Relaxed structures: CrZn6

In CrZn6, one Zn atom in 24 (site 1 of 2) was replaced by Al, Cd or In. All runs used one cell of 28 atoms, in which the atoms and the lattice relaxed.

CrZn6 (I4/mmm), spin-polarized, relaxed in PBEsol:
{"group": "I4/mmm", "cell": {"a": 5.245, "c": 7.425}, "sites": [["Cr", "2a", 0, 0, 0], ["Zn", "4c", 0, 0.5, 0], ["Zn", "8f", 0.25, 0.25, 0.25]]}

Al substituting for Zn (site 1 of 2) in CrZn6 (I4/mmm), 1 in 24, spin-polarized, relaxed in PBEsol:
{"group": "Fmmm", "cell": {"a": 10.421, "b": 10.488, "c": 14.923}, "sites": [["Al", "4a", 0, 0, 0], ["Cr", "8c", 0, 0.25, 0.25], ["Cr", "8g", 0.2458, 0, 0], ["Zn", "4b", 0, 0, 0.5], ["Zn", "8e", 0.25, 0.25, 0], ["Zn", "8f", 0.25, 0.25, 0.25], ["Zn", "8i", 0, 0, 0.2507], ["Zn", "32p", 0.1254, 0.1244, 0.3755], ["Zn", "32p", 0.1261, 0.1256, 0.1269]]}

Al substituting for Zn (site 1 of 2) in CrZn6 (I4/mmm), 1 in 24, spin-polarized, relaxed in r2SCAN:
{"group": "Fmmm", "cell": {"a": 10.64, "b": 10.686, "c": 15.036}, "sites": [["Al", "4a", 0, 0, 0], ["Cr", "8c", 0, 0.25, 0.25], ["Cr", "8g", 0.2474, 0, 0], ["Zn", "4b", 0, 0, 0.5], ["Zn", "8e", 0.25, 0.25, 0], ["Zn", "8f", 0.25, 0.25, 0.25], ["Zn", "8i", 0, 0, 0.251], ["Zn", "32p", 0.1252, 0.1246, 0.3757], ["Zn", "32p", 0.1259, 0.1256, 0.1265]]}

Cd substituting for Zn (site 1 of 2) in CrZn6 (I4/mmm), 1 in 24, spin-polarized, relaxed in PBEsol:
{"group": "Fmmm", "cell": {"a": 10.486, "b": 10.596, "c": 14.969}, "sites": [["Cd", "4a", 0, 0, 0], ["Cr", "8d", 0.25, 0, 0.25], ["Cr", "8h", 0, 0.2444, 0.5], ["Zn", "4b", 0, 0, 0.5], ["Zn", "8e", 0.25, 0.25, 0], ["Zn", "8f", 0.25, 0.25, 0.25], ["Zn", "8i", 0, 0, 0.2502], ["Zn", "32p", 0.1257, 0.1287, 0.1288], ["Zn", "32p", 0.1257, 0.1232, 0.3751]]}

Cd substituting for Zn (site 1 of 2) in CrZn6 (I4/mmm), 1 in 24, spin-polarized, relaxed in r2SCAN:
{"group": "Fmmm", "cell": {"a": 10.653, "b": 10.782, "c": 15.178}, "sites": [["Cd", "4a", 0, 0, 0], ["Cr", "8d", 0.25, 0, 0.25], ["Cr", "8h", 0, 0.2446, 0.5], ["Zn", "4b", 0, 0, 0.5], ["Zn", "8e", 0.25, 0.25, 0], ["Zn", "8f", 0.25, 0.25, 0.25], ["Zn", "8i", 0, 0, 0.2498], ["Zn", "32p", 0.125, 0.1301, 0.129], ["Zn", "32p", 0.1258, 0.1229, 0.3752]]}

In substituting for Zn (site 1 of 2) in CrZn6 (I4/mmm), 1 in 24, spin-polarized, relaxed in PBEsol:
{"group": "Fmmm", "cell": {"a": 10.492, "b": 10.538, "c": 15.028}, "sites": [["Cr", "8d", 0.25, 0, 0.25], ["Cr", "8h", 0, 0.248, 0], ["In", "4b", 0, 0, 0.5], ["Zn", "4a", 0, 0, 0], ["Zn", "8e", 0.25, 0.25, 0], ["Zn", "8f", 0.25, 0.25, 0.25], ["Zn", "8i", 0, 0, 0.2492], ["Zn", "32p", 0.125, 0.1237, 0.1241], ["Zn", "32p", 0.1261, 0.1301, 0.3695]]}

In substituting for Zn (site 1 of 2) in CrZn6 (I4/mmm), 1 in 24, spin-polarized, relaxed in r2SCAN:
{"group": "Fmmm", "cell": {"a": 10.694, "b": 10.762, "c": 15.163}, "sites": [["Cr", "8d", 0.25, 0, 0.25], ["Cr", "8h", 0, 0.247, 0.5], ["In", "4a", 0, 0, 0], ["Zn", "4b", 0, 0, 0.5], ["Zn", "8e", 0.25, 0.25, 0], ["Zn", "8f", 0.25, 0.25, 0.25], ["Zn", "8i", 0, 0, 0.2507], ["Zn", "32p", 0.1255, 0.1231, 0.376], ["Zn", "32p", 0.1256, 0.1312, 0.1306]]}
